Relaxed structures: Hg0.1875Zn0.75Cd0.0625Te/In0.3125Ga0.6875Sb on GaSb(110)

Each layer is strained to the substrate's lattice, and an alloy is one quasirandom cell.

Bulk Hg0.1875Zn0.75Cd0.0625Te, strained in its (110) plane (1 Cd, 3 Hg, 16 Te and 12 Zn atoms), relaxed in r2SCAN+rVV10:
32
Lattice="8.6394 0 0 0 12.218 0 0 0 8.8664" pbc="T T T"
Cd 4.351 0.068 1.117
Hg 8.602 0.067 1.119
Te 6.391 4.444 1.111
Te 2.256 4.472 1.109
Zn 4.34 6.078 1.139
Hg 8.634 6.118 1.145
Te 6.467 10.48 1.103
Te 2.166 10.581 1.217
Te 4.324 7.58 3.342
Te 4.329 1.609 3.436
Te 8.629 1.63 3.435
Zn 2.169 3.105 3.376
Zn 6.47 3.102 3.371
Zn 2.189 9.128 3.381
Zn 6.453 9.147 3.378
Te 8.638 7.688 3.457
Te 2.17 10.799 5.418
Zn 4.345 0.037 5.527
Zn 8.61 0.028 5.528
Te 2.157 4.622 5.541
Te 6.478 4.591 5.529
Zn 4.335 6.1 5.533
Zn 8.62 6.091 5.53
Te 6.462 10.696 5.54
Te 0.001 1.602 7.648
Te 4.317 1.582 7.643
Te 8.542 7.602 7.646
Zn 2.168 3.102 7.704
Zn 6.471 3.089 7.702
Hg 2.199 9.172 7.679
Zn 6.447 9.151 7.699
Te 4.42 7.491 7.762

A superlattice of the two layers (2 Cd, 22 Ga, 6 Hg, 10 In, 32 Sb, 32 Te and 24 Zn atoms), relaxed in r2SCAN:
128
Lattice="8.6394 0 0 0 12.218 0 0 0 35.6335" pbc="T T T"
Hg 8.632 6.275 0.925
Hg 8.611 0.025 1.051
Te 6.405 4.505 1.15
Zn 4.335 6.13 1.134
Te 2.141 10.429 1.133
Te 6.492 10.381 1.144
Cd 4.341 12.159 1.087
Te 2.236 4.558 1.297
Zn 6.478 3 3.341
Te 4.329 1.507 3.413
Te 8.633 1.521 3.448
Zn 2.165 2.998 3.442
Te 4.325 7.53 3.402
Zn 2.161 9.027 3.373
Zn 6.477 9.034 3.433
Te 8.636 7.567 3.462
Te 2.17 10.729 5.388
Te 6.478 4.482 5.522
Zn 8.622 5.982 5.546
Zn 4.351 12.18 5.527
Te 2.167 4.526 5.591
Zn 4.343 6.002 5.556
Te 6.471 10.622 5.561
Zn 8.611 12.173 5.554
Hg 2.21 9.091 7.644
Te 0.008 1.518 7.675
Te 4.324 1.483 7.666
Zn 2.179 3.004 7.745
Zn 6.473 2.995 7.709
Te 8.56 7.502 7.665
Zn 6.474 9.056 7.707
Te 4.435 7.41 7.772
Te 2.264 4.392 9.998
Te 6.399 4.364 9.98
Zn 4.348 5.994 10.013
Te 6.481 10.39 9.981
Cd 4.358 12.187 10.014
Hg 8.612 12.193 10.003
Hg 0.002 6.047 10.06
Te 2.173 10.485 10.068
Zn 6.472 3.021 12.24
Te 4.343 7.505 12.209
Zn 2.213 9.048 12.242
Te 4.338 1.514 12.337
Te 8.632 1.551 12.307
Zn 2.177 3.013 12.25
Zn 6.475 9.062 12.254
Te 0.019 7.612 12.382
Te 2.173 10.686 14.297
Te 2.168 4.547 14.397
Te 6.484 4.53 14.388
Zn 4.338 6.023 14.392
Te 6.476 10.597 14.424
Zn 4.344 12.15 14.432
Zn 8.621 12.139 14.371
Zn 8.634 6.013 14.464
Te 4.324 1.576 16.507
Te 8.636 1.569 16.451
Zn 2.157 3.106 16.615
Zn 6.483 3.097 16.608
Te 4.395 7.481 16.593
Zn 6.479 9.087 16.625
Te 8.558 7.468 16.657
Hg 2.155 9.201 16.697
Sb 6.464 4.51 18.82
Sb 2.16 4.586 18.781
Sb 6.471 10.541 18.788
In 4.392 0.118 18.928
In 8.548 0.125 18.874
Ga 4.346 6.049 18.866
Ga 8.597 6.04 18.937
Sb 2.149 10.78 18.876
Sb 4.403 7.578 21.031
Ga 6.451 9.19 21.043
Sb 8.627 1.791 21.088
Ga 2.184 3.242 21.057
Sb 8.539 7.618 21.073
In 2.171 9.201 21.137
Sb 4.328 1.698 21.218
Ga 6.451 3.253 21.152
Sb 2.148 4.777 23.203
Ga 4.367 0.07 23.319
In 8.602 0.078 23.283
Ga 4.332 6.222 23.301
Ga 8.602 6.227 23.31
Sb 6.394 10.619 23.281
Sb 6.469 4.704 23.363
Sb 2.25 10.747 23.451
Sb 4.422 1.606 25.454
Sb 8.527 1.687 25.533
In 2.176 3.221 25.516
Sb 0 7.684 25.528
Sb 4.309 7.651 25.549
Ga 6.456 9.174 25.529
Ga 6.451 3.232 25.551
Ga 2.173 9.19 25.575
Sb 2.153 10.679 27.73
In 4.352 0.111 27.791
In 8.589 0.108 27.796
Sb 6.456 4.651 27.791
Ga 4.336 6.201 27.785
Ga 8.6 6.199 27.753
Sb 6.468 10.564 27.793
Sb 2.16 4.737 27.868
Sb 0 1.752 30.039
Ga 2.171 3.236 30.05
Sb 4.4 7.601 30.026
Sb 8.538 7.62 29.99
Ga 6.455 9.183 30.037
Sb 4.315 1.693 30.094
Ga 6.462 3.223 30.053
In 2.161 9.217 30.093
Ga 4.365 0.144 32.234
Sb 2.161 4.77 32.196
Ga 8.594 6.192 32.191
Sb 6.376 10.68 32.228
In 8.597 0.121 32.296
Sb 6.466 4.659 32.297
Ga 4.351 6.214 32.264
Sb 2.265 10.808 32.385
Sb 0.003 7.763 34.3
Ga 2.235 9.149 34.432
Ga 6.404 9.136 34.4
Sb 4.422 1.505 34.464
In 2.222 3.163 34.475
Ga 6.42 3.155 34.477
Sb 4.316 7.556 34.546
Sb 8.545 1.687 34.568
